Relaxed crystal structures

BaMn2O4 (Pbcn), relaxed in r2SCAN+U:
{"group": "Pbcn", "cell": {"a": 5.504, "b": 6.137, "c": 11.817}, "sites": [["Ba", "4c", 0, 0.0935, 0.25], ["Mn", "8d", 0.0987, 0.285, 0.5113], ["O", "8d", 0.1596, 0.3877, 0.0885], ["O", "8d", 0.1619, 0.1941, 0.8959]]}

Mn3TeO6 (R-3), relaxed in r2SCAN+U:
{"group": "R-3", "cell": {"a": 8.885, "c": 10.714}, "sites": [["Mn", "18f", 0.0382, 0.264, 0.2134], ["Te", "3a", 0, 0, 0], ["Te", "3b", 0, 0, 0.5], ["O", "18f", 0.0265, 0.1831, 0.889], ["O", "18f", 0.0318, 0.1974, 0.403]]}

Mn3TeO6 (R-3), relaxed in HSE06:
{"group": "R-3", "cell": {"a": 8.857, "c": 10.69}, "sites": [["Mn", "18f", 0.038, 0.2635, 0.2137], ["Te", "3a", 0, 0, 0], ["Te", "3b", 0, 0, 0.5], ["O", "18f", 0.0267, 0.1827, 0.8893], ["O", "18f", 0.0327, 0.1971, 0.4031]]}
